Relaxed crystal structures

Ca2Ga2GeO7 (P21), relaxed in r2SCAN:
{"group": "P2_1", "cell": {"a": 5.185, "b": 7.884, "c": 7.911, "beta": 91.38}, "sites": [["Ca", "2a", 0.0045, 0, 0.394], ["Ca", "2a", 0.0256, 0.3167, 0.0702], ["Ga", "2a", 0.4692, 0.5231, 0.8967], ["Ga", "2a", 0.4968, 0.6673, 0.2554], ["Ge", "2a", 0.4519, 0.812, 0.6072], ["O", "2a", 0.1867, 0.0239, 0.1109], ["O", "2a", 0.2158, 0.3072, 0.3909], ["O", "2a", 0.2889, 0.3329, 0.821], ["O", "2a", 0.2962, 0.5665, 0.0929], ["O", "2a", 0.2809, 0.7483, 0.42], ["O", "2a", 0.2985, 0.0098, 0.6334], ["O", "2a", 0.3012, 0.6855, 0.7606]]}

Ca2Ga2O2Se3 (P-3m1), relaxed in r2SCAN:
{"group": "P-3m1", "cell": {"a": 3.827, "c": 15.154}, "sites": [["Ca", "2d", "1/3", "2/3", 0.1207], ["Ga", "2d", "1/3", "2/3", 0.6922], ["O", "2d", "1/3", "2/3", 0.8096], ["Se", "1a", 0, 0, 0], ["Se", "2d", "1/3", "2/3", 0.3802]]}

Ca2Ga2O2Se3 (P-3m1), relaxed in PBE0:
{"group": "P-3m1", "cell": {"a": 3.83, "c": 15.631}, "sites": [["Ca", "2d", "1/3", "2/3", 0.1173], ["Ga", "2d", "1/3", "2/3", 0.7006], ["O", "2d", "1/3", "2/3", 0.814], ["Se", "1a", 0, 0, 0], ["Se", "2d", "1/3", "2/3", 0.3694]]}

Ca3Ga3NbSi2O14 (P321), relaxed in r2SCAN:
{"group": "P321", "cell": {"a": 8.097, "c": 4.982}, "sites": [["Ca", "3e", 0.4237, 0, 0], ["Ga", "3f", 0.7459, 0, 0.5], ["Nb", "1a", 0, 0, 0], ["Si", "2d", "1/3", "2/3", 0.4483], ["O", "2d", "1/3", "2/3", 0.7689], ["O", "6g", 0.0824, 0.2249, 0.763], ["O", "6g", 0.1552, 0.6789, 0.309]]}

Ca2Ga2GeO7 (Cmm2), relaxed in r2SCAN:
{"group": "Cmm2", "cell": {"a": 11.258, "b": 11.112, "c": 5.205}, "sites": [["Ca", "4d", 0.3505, 0, 0.51], ["Ca", "4e", 0, 0.171, 0.4778], ["Ga", "4c", 0.25, 0.25, 0.0089], ["Ge", "4d", 0.1443, 0, 0.9528], ["Ga", "4e", 0, 0.356, 0.031], ["O", "2a", 0, 0, 0.8005], ["O", "2b", 0, 0.5, 0.2008], ["O", "4d", 0.1398, 0, 0.2828], ["O", "4e", 0, 0.3602, 0.687], ["O", "8f", 0.2126, 0.1218, 0.7915], ["O", "8f", 0.1233, 0.2831, 0.209]]}

Ca2Ga2O2Se3 (Pnma), relaxed in r2SCAN:
{"group": "Pnma", "cell": {"a": 11.584, "b": 11.547, "c": 6.452}, "sites": [["Ca", "4c", 0.0396, 0.25, 0.243], ["Ca", "4c", 0.3677, 0.25, 0.6636], ["Ga", "8d", 0.1792, 0.5729, 0.802], ["O", "8d", 0.0562, 0.6253, 0.9427], ["Se", "4c", 0.277, 0.25, 0.084], ["Se", "8d", 0.1622, 0.0813, 0.5548]]}
